Relaxed structures: P-6m2 NbN(10-10) on P-421c Pd4S(110)

10 cells of NbN(10-10) on 2 of Pd4S(110), with [0001] along [001]; the film is strained by −1.5% and −2.5% in the plane and +1.1% along its normal. The learned potential PET-MAD placed the film on the substrate, for up to three pairs of terminations. DFT then relaxed up to 6 Å on each side of the interface, with the rest of the substrate held and the rest of the film rigid, and the same atoms of each slab alone.

The interface (50 N, 50 Nb, 64 Pd and 16 S atoms), relaxed in r2SCAN+rVV10:
180
Lattice="5.5993 0 0 0 14.5257 0 0 0 40.32" pbc="T T F"
Pd 1.875 1.464 7.188
Pd 4.67 2.163 7.188
Pd 1.875 8.727 7.188
Pd 4.67 9.425 7.188
S 0.028 0.013 7.508
S 2.823 3.621 7.511
S 0.028 7.275 7.508
S 2.823 10.884 7.511
Pd 4.616 5.175 7.799
Pd 1.818 5.726 7.805
Pd 4.616 12.438 7.799
Pd 1.818 12.988 7.805
Pd 3.698 0.371 9.011
Pd 0.9 3.263 9.005
Pd 3.698 7.634 9.011
Pd 0.9 10.526 9.005
Pd 0.899 0.399 9.635
Pd 3.705 3.235 9.634
Pd 0.899 7.662 9.635
Pd 3.705 10.498 9.634
Pd 1.94 5.16 10.681
Pd 4.741 5.733 10.681
Pd 1.94 12.422 10.681
Pd 4.741 12.995 10.681
S 2.792 0.013 11.127
S 5.597 3.621 11.124
S 2.792 7.275 11.127
S 5.597 10.884 11.124
Pd 4.706 1.502 11.557
Pd 1.909 2.132 11.557
Pd 4.706 8.764 11.557
Pd 1.909 9.395 11.557
Pd 3.682 4.069 12.628
Pd 0.882 6.826 12.628
Pd 3.682 11.332 12.628
Pd 0.882 14.088 12.628
Pd 0.882 4.069 13.243
Pd 3.682 6.826 13.243
Pd 0.882 11.332 13.243
Pd 3.682 14.088 13.243
Pd 1.918 1.508 14.314
Pd 4.717 2.123 14.314
Pd 1.918 8.771 14.314
Pd 4.717 9.386 14.314
S 0 0 14.751
S 2.8 3.631 14.751
S 0 7.263 14.751
S 2.8 10.894 14.751
Pd 4.717 5.14 15.188
Pd 1.918 5.754 15.188
Pd 4.717 12.403 15.188
Pd 1.918 13.017 15.188
Pd 3.77 0.296 16.315
Pd 0.938 3.343 16.29
Pd 3.738 7.553 16.289
Pd 0.975 10.6 16.314
Pd 0.971 0.591 16.829
Pd 3.774 3.093 16.828
Pd 0.977 7.802 16.828
Pd 3.778 10.305 16.828
Pd 2.42 5.211 17.921
Pd 5.22 5.684 17.918
Pd 2.554 12.48 17.918
Pd 5.354 12.939 17.923
S 2.668 0.202 18.37
S 5.521 3.505 18.438
S 2.725 7.39 18.437
S 5.476 10.692 18.371
Pd 4.726 1.333 18.796
Pd 1.905 2.349 18.787
Pd 4.71 8.546 18.785
Pd 1.939 9.564 18.794
Pd 3.887 3.604 20.138
Pd 1.094 7.299 20.139
Pd 4.004 10.916 20.14
Pd 1.182 14.506 20.135
Pd 1.073 11.779 20.155
Pd 3.847 13.639 20.154
Pd 0.973 4.549 20.276
Pd 3.779 6.352 20.276
N 3.783 2.574 22.083
N 0.984 8.333 22.082
N 0.994 2.554 22.177
N 1.005 5.435 22.163
N 3.805 5.473 22.163
N 3.794 8.354 22.177
N 3.781 11.246 22.177
N 1.001 11.266 22.154
N 0.98 14.187 22.176
N 3.801 14.167 22.153
Nb 2.388 1.116 22.778
Nb 5.197 1.115 22.771
Nb 2.394 3.993 22.805
Nb 5.198 3.991 22.808
Nb 2.398 6.917 22.808
Nb 5.194 6.915 22.806
Nb 2.397 9.792 22.771
Nb 5.188 9.792 22.779
Nb 2.39 12.72 22.799
Nb 5.19 12.715 22.799
N 0.995 1.097 24.531
N 3.794 1.102 24.513
N 3.797 4.001 24.54
N 0.998 6.907 24.54
N 0.995 9.806 24.514
N 3.795 9.811 24.532
N 0.995 12.718 24.531
N 3.794 12.716 24.531
N 0.996 4.002 24.552
N 3.796 6.906 24.552
Nb 2.396 2.549 25.397
Nb 5.195 2.548 25.398
Nb 2.396 5.454 25.403
Nb 5.196 5.454 25.403
Nb 2.395 8.36 25.398
Nb 5.195 8.359 25.398
Nb 2.394 11.262 25.393
Nb 5.194 11.262 25.393
Nb 2.395 14.172 25.393
Nb 5.194 14.171 25.392
N 0.995 2.549 27.116
N 3.795 2.549 27.116
N 0.995 5.454 27.116
N 3.795 5.454 27.116
N 0.995 8.359 27.116
N 3.795 8.359 27.116
N 0.995 11.264 27.116
N 3.795 11.264 27.116
N 0.995 14.169 27.116
N 3.795 14.169 27.116
Nb 2.395 1.096 27.984
Nb 5.195 1.096 27.984
Nb 2.395 4.001 27.984
Nb 5.195 4.001 27.984
Nb 2.395 6.906 27.984
Nb 5.195 6.906 27.984
Nb 2.395 9.811 27.984
Nb 5.195 9.811 27.984
Nb 2.395 12.717 27.984
Nb 5.195 12.717 27.984
N 0.993 1.095 29.701
N 3.793 1.095 29.701
N 0.993 4 29.701
N 3.793 4 29.701
N 0.993 6.906 29.701
N 3.793 6.906 29.701
N 0.993 9.811 29.701
N 3.793 9.811 29.701
N 0.993 12.716 29.701
N 3.793 12.716 29.701
Nb 2.394 2.547 30.573
Nb 5.194 2.547 30.573
Nb 2.394 5.453 30.573
Nb 5.194 5.453 30.573
Nb 2.394 8.358 30.573
Nb 5.194 8.358 30.573
Nb 2.394 11.263 30.573
Nb 5.194 11.263 30.573
Nb 2.394 14.168 30.573
Nb 5.194 14.168 30.573
N 0.992 2.546 32.263
N 3.792 2.546 32.263
N 0.992 5.451 32.263
N 3.792 5.451 32.263
N 0.992 8.356 32.263
N 3.792 8.356 32.263
N 0.992 11.261 32.263
N 3.792 11.261 32.263
N 0.992 14.166 32.263
N 3.792 14.166 32.263
Nb 2.395 1.095 33.147
Nb 5.194 1.095 33.147
Nb 2.395 4 33.147
Nb 5.194 4 33.147
Nb 2.395 6.905 33.147
Nb 5.194 6.905 33.147
Nb 2.395 9.81 33.147
Nb 5.194 9.81 33.147
Nb 2.395 12.715 33.147
Nb 5.194 12.715 33.147

The strained slab of P-6m2 NbN(10-10) alone (50 N and 50 Nb atoms), relaxed in r2SCAN+rVV10:
100
Lattice="5.5993 0 0 0 14.5257 0 0 0 25.6" pbc="T T F"
N 1.017 2.551 7.291
N 3.817 2.551 7.291
N 1.017 5.456 7.291
N 3.817 5.456 7.291
N 1.017 8.361 7.291
N 3.817 8.361 7.291
N 1.017 11.267 7.291
N 3.817 11.267 7.291
N 1.017 14.172 7.291
N 3.817 14.172 7.291
Nb 2.417 1.099 7.917
Nb 5.216 1.099 7.917
Nb 2.417 4.005 7.917
Nb 5.216 4.005 7.917
Nb 2.417 6.91 7.917
Nb 5.216 6.91 7.917
Nb 2.417 9.815 7.917
Nb 5.216 9.815 7.917
Nb 2.417 12.72 7.917
Nb 5.216 12.72 7.917
N 1.017 1.101 9.68
N 3.817 1.101 9.68
N 1.017 4.006 9.68
N 3.817 4.006 9.68
N 1.017 6.911 9.68
N 3.817 6.911 9.68
N 1.017 9.816 9.68
N 3.817 9.816 9.68
N 1.017 12.722 9.68
N 3.817 12.722 9.68
Nb 2.417 2.553 10.546
Nb 5.217 2.553 10.546
Nb 2.417 5.458 10.546
Nb 5.217 5.458 10.546
Nb 2.417 8.364 10.546
Nb 5.217 8.364 10.546
Nb 2.417 11.269 10.546
Nb 5.217 11.269 10.546
Nb 2.417 14.174 10.546
Nb 5.217 14.174 10.546
N 1.018 2.555 12.273
N 3.817 2.555 12.273
N 1.018 5.461 12.273
N 3.817 5.461 12.273
N 1.018 8.366 12.273
N 3.817 8.366 12.273
N 1.018 11.271 12.273
N 3.817 11.271 12.273
N 1.018 14.176 12.273
N 3.817 14.176 12.273
Nb 2.417 1.103 13.141
Nb 5.217 1.103 13.141
Nb 2.417 4.008 13.141
Nb 5.217 4.008 13.141
Nb 2.417 6.913 13.141
Nb 5.217 6.913 13.141
Nb 2.417 9.818 13.141
Nb 5.217 9.818 13.141
Nb 2.417 12.723 13.141
Nb 5.217 12.723 13.141
N 1.015 1.102 14.858
N 3.815 1.102 14.858
N 1.015 4.007 14.858
N 3.815 4.007 14.858
N 1.015 6.912 14.858
N 3.815 6.912 14.858
N 1.015 9.817 14.858
N 3.815 9.817 14.858
N 1.015 12.722 14.858
N 3.815 12.722 14.858
Nb 2.416 2.554 15.73
Nb 5.216 2.554 15.73
Nb 2.416 5.459 15.73
Nb 5.216 5.459 15.73
Nb 2.416 8.364 15.73
Nb 5.216 8.364 15.73
Nb 2.416 11.27 15.73
Nb 5.216 11.27 15.73
Nb 2.416 14.175 15.73
Nb 5.216 14.175 15.73
N 1.015 2.552 17.42
N 3.814 2.552 17.42
N 1.015 5.457 17.42
N 3.814 5.457 17.42
N 1.015 8.363 17.42
N 3.814 8.363 17.42
N 1.015 11.268 17.42
N 3.814 11.268 17.42
N 1.015 14.173 17.42
N 3.814 14.173 17.42
Nb 2.417 1.101 18.304
Nb 5.217 1.101 18.304
Nb 2.417 4.006 18.304
Nb 5.217 4.006 18.304
Nb 2.417 6.912 18.304
Nb 5.217 6.912 18.304
Nb 2.417 9.817 18.304
Nb 5.217 9.817 18.304
Nb 2.417 12.722 18.304
Nb 5.217 12.722 18.304

The interface (50 N, 50 Nb, 64 Pd and 16 S atoms), relaxed in r2SCAN+rVV10:
180
Lattice="5.5993 0 0 0 14.5257 0 0 0 40.32" pbc="T T F"
Pd 3.903 0.835 7.08
Pd 1.112 2.796 7.07
Pd 3.903 8.098 7.08
Pd 1.112 10.058 7.07
Pd 1.028 0.218 7.445
Pd 3.834 3.418 7.432
Pd 1.028 7.481 7.445
Pd 3.834 10.681 7.432
Pd 1.924 5.017 8.418
Pd 4.72 5.873 8.421
Pd 1.924 12.279 8.418
Pd 4.72 13.136 8.421
S 5.597 3.783 8.793
S 2.792 7.109 8.803
S 5.597 11.046 8.793
S 2.792 14.372 8.803
Pd 5.264 1.641 9.432
Pd 2.468 1.995 9.43
Pd 5.264 8.904 9.432
Pd 2.468 9.258 9.43
Pd 3.774 4.197 10.443
Pd 0.98 6.699 10.439
Pd 3.774 11.46 10.443
Pd 0.98 13.962 10.439
Pd 0.968 3.928 10.944
Pd 3.774 6.967 10.947
Pd 0.968 11.191 10.944
Pd 3.774 14.23 10.947
Pd 1.918 1.508 12.08
Pd 4.717 2.123 12.08
Pd 1.918 8.771 12.08
Pd 4.717 9.386 12.08
S 0 0 12.517
S 2.8 3.631 12.517
S 0 7.263 12.517
S 2.8 10.894 12.517
Pd 4.717 5.14 12.955
Pd 1.918 5.754 12.955
Pd 4.717 12.403 12.955
Pd 1.918 13.017 12.955
Pd 3.682 0.437 14.026
Pd 0.882 3.194 14.026
Pd 3.682 7.7 14.026
Pd 0.882 10.457 14.026
Pd 0.882 0.437 14.64
Pd 3.682 3.194 14.64
Pd 0.882 7.7 14.64
Pd 3.682 10.457 14.64
Pd 1.888 5.135 15.716
Pd 4.69 5.752 15.716
Pd 1.898 12.405 15.7
Pd 4.699 13.011 15.709
S 2.807 0.021 16.11
S 5.572 3.607 16.104
S 2.772 7.275 16.106
S 5.594 10.859 16.104
Pd 1.854 2.116 16.601
Pd 4.649 8.757 16.595
Pd 4.641 1.527 16.703
Pd 1.835 9.351 16.697
Pd 3.669 4.053 17.634
Pd 0.865 6.824 17.643
Pd 3.643 11.316 17.581
Pd 0.864 14.087 17.582
Pd 0.768 4.053 18.267
Pd 3.565 6.812 18.27
Pd 0.772 11.375 18.293
Pd 3.591 14.017 18.306
Pd 4.488 9.375 19.428
Pd 1.692 1.49 19.454
S 2.62 10.881 19.525
S 5.44 14.504 19.531
S 2.647 3.588 19.565
S 5.439 7.277 19.572
Pd 4.509 2.08 19.855
Pd 1.706 8.775 19.859
Pd 4.399 5.025 20.192
Pd 1.585 5.824 20.202
Pd 4.367 12.258 20.291
Pd 1.574 13.101 20.265
N 4.418 2.421 22.21
N 1.62 8.28 22.216
N 4.421 11.182 22.232
N 1.62 14.045 22.238
N 1.61 2.44 22.251
N 1.615 5.347 22.27
N 4.414 5.352 22.274
N 4.409 8.255 22.26
N 1.611 11.155 22.314
N 4.411 14.065 22.307
Nb 0.208 0.989 22.895
Nb 3.017 0.988 22.878
Nb 0.219 3.88 22.881
Nb 3.01 3.88 22.899
Nb 0.212 6.818 22.901
Nb 3.018 6.819 22.885
Nb 0.217 9.709 22.879
Nb 3.008 9.708 22.893
Nb 0.213 12.609 22.921
Nb 3.011 12.61 22.923
N 1.611 0.988 24.631
N 4.412 0.995 24.637
N 1.615 3.892 24.633
N 4.411 3.891 24.626
N 1.611 6.805 24.628
N 4.415 6.803 24.637
N 1.613 9.702 24.64
N 4.411 9.708 24.633
N 1.612 12.613 24.661
N 4.411 12.609 24.66
Nb 0.213 2.442 25.5
Nb 3.011 2.442 25.498
Nb 0.213 5.347 25.496
Nb 3.012 5.348 25.496
Nb 0.211 8.253 25.5
Nb 3.013 8.254 25.501
Nb 0.212 11.155 25.508
Nb 3.011 11.156 25.509
Nb 0.211 14.066 25.507
Nb 3.012 14.066 25.507
N 1.612 2.442 27.223
N 4.412 2.442 27.223
N 1.612 5.348 27.223
N 4.412 5.348 27.223
N 1.612 8.253 27.223
N 4.412 8.253 27.223
N 1.612 11.158 27.223
N 4.412 11.158 27.223
N 1.612 14.063 27.223
N 4.412 14.063 27.223
Nb 0.212 0.99 28.091
Nb 3.012 0.99 28.091
Nb 0.212 3.895 28.091
Nb 3.012 3.895 28.091
Nb 0.212 6.8 28.091
Nb 3.012 6.8 28.091
Nb 0.212 9.705 28.091
Nb 3.012 9.705 28.091
Nb 0.212 12.61 28.091
Nb 3.012 12.61 28.091
N 1.61 0.989 29.807
N 4.409 0.989 29.807
N 1.61 3.894 29.807
N 4.409 3.894 29.807
N 1.61 6.799 29.807
N 4.409 6.799 29.807
N 1.61 9.704 29.807
N 4.409 9.704 29.807
N 1.61 12.609 29.807
N 4.409 12.609 29.807
Nb 0.211 2.441 30.68
Nb 3.01 2.441 30.68
Nb 0.211 5.346 30.68
Nb 3.01 5.346 30.68
Nb 0.211 8.251 30.68
Nb 3.01 8.251 30.68
Nb 0.211 11.156 30.68
Nb 3.01 11.156 30.68
Nb 0.211 14.062 30.68
Nb 3.01 14.062 30.68
N 1.609 2.439 32.369
N 4.409 2.439 32.369
N 1.609 5.344 32.369
N 4.409 5.344 32.369
N 1.609 8.25 32.369
N 4.409 8.25 32.369
N 1.609 11.155 32.369
N 4.409 11.155 32.369
N 1.609 14.06 32.369
N 4.409 14.06 32.369
Nb 0.212 0.988 33.254
Nb 3.011 0.988 33.254
Nb 0.212 3.894 33.254
Nb 3.011 3.894 33.254
Nb 0.212 6.799 33.254
Nb 3.011 6.799 33.254
Nb 0.212 9.704 33.254
Nb 3.011 9.704 33.254
Nb 0.212 12.609 33.254
Nb 3.011 12.609 33.254
